Relaxed structures: In0.5Ga0.5P/In0.5Al0.25Ga0.25P on GaAs(001)

Each layer is strained to the substrate's lattice, and an alloy is one quasirandom cell.

A superlattice of the two layers (Al5Ga17In26P48), relaxed in r2SCAN:
96
Lattice="7.9917 0 0 0 7.9917 0 0 0 34.0132" pbc="T T T"
Ga 4.027 4.024 0.702
Ga 7.956 4.033 0.689
Ga 4.035 7.949 0.713
In 7.959 7.953 0.702
P 1.995 4.019 1.937
P 2.109 7.974 2.048
P 5.991 4.08 2.053
P 5.887 7.893 2.165
In 2.043 2.039 3.499
In 5.961 2.027 3.536
Ga 5.954 5.948 3.503
In 2.032 5.957 3.535
P 7.873 5.988 4.86
P 0.016 1.989 4.979
P 4.112 5.884 4.982
P 3.992 2.108 5.1
Ga 4.038 4.034 6.446
In 7.958 4.028 6.437
In 7.949 7.946 6.441
In 4.032 7.956 6.441
P 2.106 4.105 7.795
P 5.891 3.997 7.909
P 1.995 7.877 7.91
P 5.99 0.004 8.025
In 2.03 2.03 9.25
Ga 2.036 5.954 9.245
Ga 5.955 2.034 9.269
Ga 5.963 5.963 9.256
P 0.004 5.888 10.501
P 7.883 2.105 10.608
P 3.999 5.988 10.608
P 4.1 1.994 10.715
Ga 7.955 4.033 11.946
Ga 4.024 4.025 11.959
Ga 4.033 7.953 11.97
In 7.96 7.958 11.964
P 1.993 3.991 13.195
P 2.11 0.01 13.308
P 5.99 4.104 13.305
P 5.884 7.877 13.419
In 2.043 2.039 14.793
In 5.962 2.03 14.762
In 2.029 5.958 14.762
Ga 5.951 5.951 14.778
P 7.889 5.99 16.115
P 7.982 1.993 16.239
P 4.088 5.885 16.235
P 4.023 2.106 16.358
Ga 4.037 4.034 17.697
In 7.956 4.032 17.7
In 7.948 7.948 17.701
In 4.033 7.955 17.704
P 2.109 4.026 19.044
P 5.885 4.096 19.166
P 1.993 7.981 19.165
P 5.992 7.894 19.29
In 2.039 2.047 20.608
In 5.958 2.038 20.638
In 2.038 5.962 20.646
Al 5.958 5.957 20.623
P 7.881 5.882 21.987
P 0.01 2.108 22.096
P 4.114 5.998 22.105
P 3.991 2.002 22.21
Ga 4.025 4.029 23.447
Ga 7.956 4.028 23.437
In 7.954 7.96 23.445
Al 4.027 7.968 23.455
P 1.995 4.108 24.697
P 5.99 4.004 24.803
P 2.104 7.885 24.802
P 5.88 0.008 24.911
Al 2.029 5.962 26.148
In 2.029 2.035 26.154
Ga 5.957 2.041 26.162
Al 5.964 5.97 26.157
P 0.001 5.99 27.383
P 7.88 1.998 27.5
P 3.997 5.884 27.497
P 4.104 2.103 27.612
Ga 4.033 4.03 28.965
In 7.957 4.031 28.972
In 4.031 7.956 28.97
In 7.95 7.953 28.969
P 2.109 3.988 30.316
P 1.994 0.012 30.434
P 5.882 4.114 30.431
P 5.991 7.875 30.553
In 2.043 2.039 31.916
In 5.961 2.035 31.877
In 2.036 5.958 31.88
Al 5.958 5.957 31.906
P 7.899 5.881 33.249
P 7.977 2.105 33.369
P 4.09 5.988 33.363
P 4.025 1.991 33.481
